Relaxed crystal structures

Cs2LiYCl6 (Fm-3m), relaxed in PBE:
{"group": "Fm-3m", "cell": {"a": 10.619}, "sites": [["Cs", "8c", 0.25, 0.25, 0.25], ["Li", "4a", 0, 0, 0], ["Y", "4b", 0.5, 0.5, 0.5], ["Cl", "24e", 0.2506, 0, 0]]}

Li3ScCl6 (C2/m), relaxed in PBE:
{"group": "C2/m", "cell": {"a": 6.564, "b": 11.213, "c": 6.348, "beta": 111.79}, "sites": [["Sc", "2a", 0, 0, 0], ["Li", "2d", 0, 0.5, 0.5], ["Li", "4h", 0, 0.1559, 0.5], ["Cl", "4i", 0.7692, 0, 0.2351], ["Cl", "8j", 0.2371, 0.1544, 0.2661]]}

Li2MgCl4 (Imma), relaxed in PBE:
{"group": "Imma", "cell": {"a": 7.389, "b": 7.47, "c": 10.533}, "sites": [["Mg", "4a", 0, 0, 0], ["Li", "4d", 0.25, 0.25, 0.75], ["Li", "4e", 0, 0.25, 0.3596], ["Cl", "8h", 0, 0.9855, 0.2358], ["Cl", "8i", 0.2357, 0.25, 0.9988]]}

Li5BrCl4 (R-3m), relaxed in PBE:
{"group": "R-3m", "cell": {"a": 3.697, "c": 45.232}, "sites": [["Br", "3a", 0, 0, 0], ["Cl", "6c", 0, 0, 0.1993], ["Cl", "6c", 0, 0, 0.4021], ["Li", "6c", 0, 0, 0.1014], ["Li", "6c", 0, 0, 0.297], ["Li", "3b", 0, 0, 0.5]]}

Li5BrCl4 (I4/m), relaxed in PBE:
{"group": "I4/m", "cell": {"a": 8.261, "c": 5.238}, "sites": [["Br", "2a", 0, 0, 0], ["Cl", "8h", 0.1979, 0.4004, 0], ["Li", "2b", 0, 0, 0.5], ["Li", "8h", 0.3108, 0.105, 0]]}

Li5BrCl4 (Cmc21), relaxed in PBE:
{"group": "Cmc2_1", "cell": {"a": 19.952, "b": 6.883, "c": 6.368}, "sites": [["Br", "4a", 0, 0.3263, 0.38], ["Cl", "8b", 0.2021, 0.334, 0.3822], ["Cl", "8b", 0.3963, 0.3342, 0.3804], ["Li", "4a", 0, 0.3155, 0.9791], ["Li", "8b", 0.2004, 0.3363, 0.0044], ["Li", "8b", 0.3936, 0.3394, 0.0055]]}

Li4TeCl2 (I41/a), relaxed in PBE:
{"group": "I4_1/a", "origin": 2, "cell": {"a": 7.128, "c": 11.443}, "sites": [["Te", "4b", 0, 0.25, 0.625], ["Cl", "8c", 0, 0, 0], ["Li", "16f", 0.1979, 0.0936, 0.4313]]}

Li5BrCl4 (Cmcm), relaxed in PBE:
{"group": "Cmcm", "cell": {"a": 21.249, "b": 7.324, "c": 5.396}, "sites": [["Br", "4c", 0, 0.3247, 0.25], ["Cl", "8g", 0.2019, 0.3354, 0.25], ["Cl", "8g", 0.396, 0.3341, 0.25], ["Li", "4c", 0, 0.6853, 0.25], ["Li", "8g", 0.2009, 0.665, 0.25], ["Li", "8g", 0.3934, 0.6605, 0.25]]}

Li5BrCl4 (R3m), relaxed in PBE:
{"group": "R3m", "cell": {"a": 3.933, "c": 47.987}, "sites": [["Br", "3a", 0, 0, 0], ["Cl", "3a", 0, 0, 0.7329], ["Cl", "3a", 0, 0, 0.1329], ["Cl", "3a", 0, 0, 0.8651], ["Cl", "3a", 0, 0, 0.264], ["Li", "3a", 0, 0, 0.355], ["Li", "3a", 0, 0, 0.0835], ["Li", "3a", 0, 0, 0.8155], ["Li", "3a", 0, 0, 0.2144], ["Li", "3a", 0, 0, 0.9466]]}

Li2ZnCl4 (Fd-3m), relaxed in PBE:
{"group": "Fd-3m", "origin": 2, "cell": {"a": 10.424}, "sites": [["Zn", "8a", 0.125, 0.125, 0.125], ["Li", "16d", 0.5, 0.5, 0.5], ["Cl", "32e", 0.2531, 0.2531, 0.2531]]}

Li4BrCl3 (R-3), relaxed in PBE:
{"group": "R-3", "cell": {"a": 9.701, "c": 12.265}, "sites": [["Br", "6c", 0, 0, 0.147], ["Li", "6c", 0, 0, 0.3473], ["Cl", "18f", 0.073, 0.6383, 0.2802], ["Li", "18f", 0.7135, 0.9595, 0.1082]]}
